Relaxed surfaces of Fe40Zn7Ti (Cm)

Miller indices refer to the conventional cell with roughly a = 8.1 Å, b = 5.8 Å, c = 24.6 Å, beta = 90.5°. A slab's termination, or an adsorbate's site, needn't be the most stable one. Unless it was free, the lattice is the bulk crystal's, which may come from another functional.

A (001) slab (40 Fe, 1 Ti and 7 Zn atoms, net moment 92 μB), relaxed in RPBE with the first 32 atoms held:
48
Lattice="5.0388 0 0 1.6839 4.7491 0 0 0 37.1434" pbc="T T F"
Fe 0.106 0.075 11.466
Fe 2.624 0.079 11.465
Fe 0.951 2.447 11.465
Fe 3.469 2.451 11.455
Fe 1.789 1.264 13.494
Fe 4.307 1.263 13.494
Fe 2.63 3.637 13.494
Fe 5.149 3.637 13.477
Fe 0.106 0.075 15.506
Fe 2.642 0.056 15.479
Fe 0.935 2.471 15.479
Fe 3.471 2.452 15.507
Ti 1.788 1.263 17.53
Fe 4.308 1.264 17.534
Fe 2.631 3.638 17.534
Fe 5.15 3.638 17.531
Fe 0.105 0.074 19.553
Fe 2.642 0.056 19.583
Fe 0.936 2.471 19.583
Fe 3.472 2.453 19.552
Fe 1.789 1.264 21.565
Fe 4.308 1.264 21.564
Fe 2.631 3.638 21.564
Fe 5.15 3.638 21.583
Fe 0.107 0.076 23.578
Fe 2.625 0.081 23.581
Fe 0.953 2.447 23.581
Fe 3.471 2.452 23.576
Fe 1.789 1.264 25.605
Fe 4.308 1.266 25.611
Fe 2.633 3.637 25.611
Fe 5.151 3.639 25.604
Zn 2.623 0.072 7.261
Zn 0.944 2.448 7.261
Zn 3.464 2.447 7.254
Fe 0.104 0.073 7.562
Fe 4.297 1.277 9.439
Fe 2.639 3.623 9.439
Fe 1.764 1.246 9.455
Fe 5.172 3.654 9.457
Fe 0.109 0.077 27.606
Fe 2.628 0.077 27.604
Fe 0.951 2.452 27.604
Fe 3.47 2.451 27.609
Zn 1.792 1.266 29.767
Zn 4.312 1.264 29.773
Zn 2.632 3.641 29.773
Zn 5.151 3.639 29.768

A (001) slab with C added as an adsorbate (1 C, 40 Fe, 1 Ti and 7 Zn atoms, net moment 89.3 μB), relaxed in RPBE with the first 40 atoms held:
49
Lattice="5.0388 0 0 1.6839 4.7491 0 0 0 37.1434" pbc="T T F"
Zn 1.792 1.266 6.126
Zn 4.312 1.264 6.12
Zn 2.632 3.641 6.12
Zn 5.151 3.639 6.126
Fe 0.109 0.077 8.287
Fe 2.628 0.077 8.29
Fe 0.951 2.452 8.29
Fe 3.47 2.451 8.284
Fe 1.789 1.264 10.288
Fe 4.308 1.266 10.282
Fe 2.633 3.637 10.282
Fe 5.151 3.639 10.289
Fe 0.107 0.076 12.316
Fe 2.625 0.081 12.312
Fe 0.953 2.447 12.312
Fe 3.471 2.452 12.317
Fe 1.789 1.264 14.328
Fe 4.308 1.264 14.33
Fe 2.631 3.638 14.33
Fe 5.15 3.638 14.311
Fe 0.105 0.074 16.341
Fe 2.642 0.056 16.31
Fe 0.936 2.471 16.31
Fe 3.472 2.453 16.342
Ti 1.788 1.263 18.363
Fe 4.308 1.264 18.359
Fe 2.631 3.638 18.359
Fe 5.15 3.638 18.363
Fe 0.106 0.075 20.387
Fe 2.642 0.056 20.415
Fe 0.935 2.471 20.415
Fe 3.471 2.452 20.386
Fe 1.789 1.264 22.4
Fe 4.307 1.263 22.4
Fe 2.63 3.637 22.4
Fe 5.149 3.637 22.416
Fe 0.106 0.075 24.428
Fe 2.624 0.079 24.428
Fe 0.951 2.447 24.428
Fe 3.469 2.451 24.438
Fe 1.744 1.222 26.409
Fe 2.675 3.575 26.44
Fe 5.204 3.659 26.41
Fe 4.279 1.295 26.527
Fe 1.865 4.684 28.417
Zn 2.661 0.165 28.586
Zn 5.859 2.426 28.591
C 4.335 1.189 29.228
Zn 3.191 2.808 29.296

A (001) slab with C added as an adsorbate (1 C, 40 Fe, 1 Ti and 7 Zn atoms, net moment 88 μB), relaxed in RPBE with the first 40 atoms held:
49
Lattice="5.0388 0 0 1.6839 4.7491 0 0 0 37.1434" pbc="T T F"
Zn 1.792 1.266 6.126
Zn 4.312 1.264 6.12
Zn 2.632 3.641 6.12
Zn 5.151 3.639 6.126
Fe 0.109 0.077 8.287
Fe 2.628 0.077 8.29
Fe 0.951 2.452 8.29
Fe 3.47 2.451 8.284
Fe 1.789 1.264 10.288
Fe 4.308 1.266 10.282
Fe 2.633 3.637 10.282
Fe 5.151 3.639 10.289
Fe 0.107 0.076 12.316
Fe 2.625 0.081 12.312
Fe 0.953 2.447 12.312
Fe 3.471 2.452 12.317
Fe 1.789 1.264 14.328
Fe 4.308 1.264 14.33
Fe 2.631 3.638 14.33
Fe 5.15 3.638 14.311
Fe 0.105 0.074 16.341
Fe 2.642 0.056 16.31
Fe 0.936 2.471 16.31
Fe 3.472 2.453 16.342
Ti 1.788 1.263 18.363
Fe 4.308 1.264 18.359
Fe 2.631 3.638 18.359
Fe 5.15 3.638 18.363
Fe 0.106 0.075 20.387
Fe 2.642 0.056 20.415
Fe 0.935 2.471 20.415
Fe 3.471 2.452 20.386
Fe 1.789 1.264 22.4
Fe 4.307 1.263 22.4
Fe 2.63 3.637 22.4
Fe 5.149 3.637 22.416
Fe 0.106 0.075 24.428
Fe 2.624 0.079 24.428
Fe 0.951 2.447 24.428
Fe 3.469 2.451 24.438
Fe 1.797 1.27 26.411
Fe 5.117 3.615 26.401
Fe 4.323 1.234 26.465
Fe 2.608 3.662 26.465
Fe 0.145 0.103 28.436
Zn 3.37 2.381 28.472
Zn 5.9 2.58 28.675
Zn 4.403 4.699 28.675
C 1.103 0.779 29.62

A (001) slab (40 Fe, 1 Ti and 7 Zn atoms, net moment 90.1 μB), relaxed in RPBE with the first 40 atoms held:
48
Lattice="5.0388 0 0 1.6839 4.7491 0 0 0 37.1434" pbc="T T F"
Zn 1.792 1.266 6.126
Zn 4.312 1.264 6.12
Zn 2.632 3.641 6.12
Zn 5.151 3.639 6.126
Fe 0.109 0.077 8.287
Fe 2.628 0.077 8.29
Fe 0.951 2.452 8.29
Fe 3.47 2.451 8.284
Fe 1.789 1.264 10.288
Fe 4.308 1.266 10.282
Fe 2.633 3.637 10.282
Fe 5.151 3.639 10.289
Fe 0.107 0.076 12.316
Fe 2.625 0.081 12.312
Fe 0.953 2.447 12.312
Fe 3.471 2.452 12.317
Fe 1.789 1.264 14.328
Fe 4.308 1.264 14.33
Fe 2.631 3.638 14.33
Fe 5.15 3.638 14.311
Fe 0.105 0.074 16.341
Fe 2.642 0.056 16.31
Fe 0.936 2.471 16.31
Fe 3.472 2.453 16.342
Ti 1.788 1.263 18.363
Fe 4.308 1.264 18.359
Fe 2.631 3.638 18.359
Fe 5.15 3.638 18.363
Fe 0.106 0.075 20.387
Fe 2.642 0.056 20.415
Fe 0.935 2.471 20.415
Fe 3.471 2.452 20.386
Fe 1.789 1.264 22.4
Fe 4.307 1.263 22.4
Fe 2.63 3.637 22.4
Fe 5.149 3.637 22.416
Fe 0.106 0.075 24.428
Fe 2.624 0.079 24.428
Fe 0.951 2.447 24.428
Fe 3.469 2.451 24.438
Fe 1.758 1.235 26.425
Fe 4.293 1.267 26.445
Fe 2.626 3.615 26.456
Fe 5.151 3.64 26.45
Fe 6.612 4.69 28.324
Zn 3.318 2.313 28.631
Zn 5.83 2.306 28.63
Zn 4.1 4.703 28.638

A (001) slab with O added as an adsorbate (40 Fe, 1 O, 1 Ti and 7 Zn atoms, net moment 90.6 μB), relaxed in RPBE with the first 40 atoms held:
49
Lattice="5.0388 0 0 1.6839 4.7491 0 0 0 37.1434" pbc="T T F"
Zn 1.792 1.266 6.126
Zn 4.312 1.264 6.12
Zn 2.632 3.641 6.12
Zn 5.151 3.639 6.126
Fe 0.109 0.077 8.287
Fe 2.628 0.077 8.29
Fe 0.951 2.452 8.29
Fe 3.47 2.451 8.284
Fe 1.789 1.264 10.288
Fe 4.308 1.266 10.282
Fe 2.633 3.637 10.282
Fe 5.151 3.639 10.289
Fe 0.107 0.076 12.316
Fe 2.625 0.081 12.312
Fe 0.953 2.447 12.312
Fe 3.471 2.452 12.317
Fe 1.789 1.264 14.328
Fe 4.308 1.264 14.33
Fe 2.631 3.638 14.33
Fe 5.15 3.638 14.311
Fe 0.105 0.074 16.341
Fe 2.642 0.056 16.31
Fe 0.936 2.471 16.31
Fe 3.472 2.453 16.342
Ti 1.788 1.263 18.363
Fe 4.308 1.264 18.359
Fe 2.631 3.638 18.359
Fe 5.15 3.638 18.363
Fe 0.106 0.075 20.387
Fe 2.642 0.056 20.415
Fe 0.935 2.471 20.415
Fe 3.471 2.452 20.386
Fe 1.789 1.264 22.4
Fe 4.307 1.263 22.4
Fe 2.63 3.637 22.4
Fe 5.149 3.637 22.416
Fe 0.106 0.075 24.428
Fe 2.624 0.079 24.428
Fe 0.951 2.447 24.428
Fe 3.469 2.451 24.438
Fe 4.318 1.236 26.447
Fe 1.789 1.264 26.409
Fe 2.608 3.656 26.447
Fe 5.139 3.63 26.454
Zn 3.398 2.401 28.429
Fe 0.095 0.067 28.453
Zn 5.908 2.536 28.718
Zn 4.365 4.721 28.718
O 1.199 0.847 29.71

A (001) slab with O added as an adsorbate (40 Fe, 1 O, 1 Ti and 7 Zn atoms, net moment 90.2 μB), relaxed in RPBE with the first 40 atoms held:
49
Lattice="5.0388 0 0 1.6839 4.7491 0 0 0 37.1434" pbc="T T F"
Zn 1.792 1.266 6.126
Zn 4.312 1.264 6.12
Zn 2.632 3.641 6.12
Zn 5.151 3.639 6.126
Fe 0.109 0.077 8.287
Fe 2.628 0.077 8.29
Fe 0.951 2.452 8.29
Fe 3.47 2.451 8.284
Fe 1.789 1.264 10.288
Fe 4.308 1.266 10.282
Fe 2.633 3.637 10.282
Fe 5.151 3.639 10.289
Fe 0.107 0.076 12.316
Fe 2.625 0.081 12.312
Fe 0.953 2.447 12.312
Fe 3.471 2.452 12.317
Fe 1.789 1.264 14.328
Fe 4.308 1.264 14.33
Fe 2.631 3.638 14.33
Fe 5.15 3.638 14.311
Fe 0.105 0.074 16.341
Fe 2.642 0.056 16.31
Fe 0.936 2.471 16.31
Fe 3.472 2.453 16.342
Ti 1.788 1.263 18.363
Fe 4.308 1.264 18.359
Fe 2.631 3.638 18.359
Fe 5.15 3.638 18.363
Fe 0.106 0.075 20.387
Fe 2.642 0.056 20.415
Fe 0.935 2.471 20.415
Fe 3.471 2.452 20.386
Fe 1.789 1.264 22.4
Fe 4.307 1.263 22.4
Fe 2.63 3.637 22.4
Fe 5.149 3.637 22.416
Fe 0.106 0.075 24.428
Fe 2.624 0.079 24.428
Fe 0.951 2.447 24.428
Fe 3.469 2.451 24.438
Fe 1.775 1.276 26.422
Fe 5.189 3.626 26.365
Fe 4.316 1.256 26.452
Fe 2.669 3.623 26.498
Zn 2.754 0.127 28.403
Fe 0.245 0.244 28.501
Zn 1.061 2.642 28.578
Zn 3.497 2.596 28.748
O 4.857 1.534 29.749

A (001) slab with O added as an adsorbate (40 Fe, 1 O, 1 Ti and 7 Zn atoms, net moment 90.4 μB), relaxed in RPBE with the first 40 atoms held:
49
Lattice="5.0388 0 0 1.6839 4.7491 0 0 0 37.1434" pbc="T T F"
Zn 1.792 1.266 6.126
Zn 4.312 1.264 6.12
Zn 2.632 3.641 6.12
Zn 5.151 3.639 6.126
Fe 0.109 0.077 8.287
Fe 2.628 0.077 8.29
Fe 0.951 2.452 8.29
Fe 3.47 2.451 8.284
Fe 1.789 1.264 10.288
Fe 4.308 1.266 10.282
Fe 2.633 3.637 10.282
Fe 5.151 3.639 10.289
Fe 0.107 0.076 12.316
Fe 2.625 0.081 12.312
Fe 0.953 2.447 12.312
Fe 3.471 2.452 12.317
Fe 1.789 1.264 14.328
Fe 4.308 1.264 14.33
Fe 2.631 3.638 14.33
Fe 5.15 3.638 14.311
Fe 0.105 0.074 16.341
Fe 2.642 0.056 16.31
Fe 0.936 2.471 16.31
Fe 3.472 2.453 16.342
Ti 1.788 1.263 18.363
Fe 4.308 1.264 18.359
Fe 2.631 3.638 18.359
Fe 5.15 3.638 18.363
Fe 0.106 0.075 20.387
Fe 2.642 0.056 20.415
Fe 0.935 2.471 20.415
Fe 3.471 2.452 20.386
Fe 1.789 1.264 22.4
Fe 4.307 1.263 22.4
Fe 2.63 3.637 22.4
Fe 5.149 3.637 22.416
Fe 0.106 0.075 24.428
Fe 2.624 0.079 24.428
Fe 0.951 2.447 24.428
Fe 3.469 2.451 24.438
Fe 1.754 1.232 26.405
Fe 5.185 3.665 26.406
Fe 4.269 1.318 26.48
Fe 2.641 3.616 26.459
Fe 0.053 0.118 28.462
Zn 1.062 2.452 28.517
Zn 4.239 4.695 28.524
Zn 3.678 2.116 29.102
O 2.586 3.67 29.627
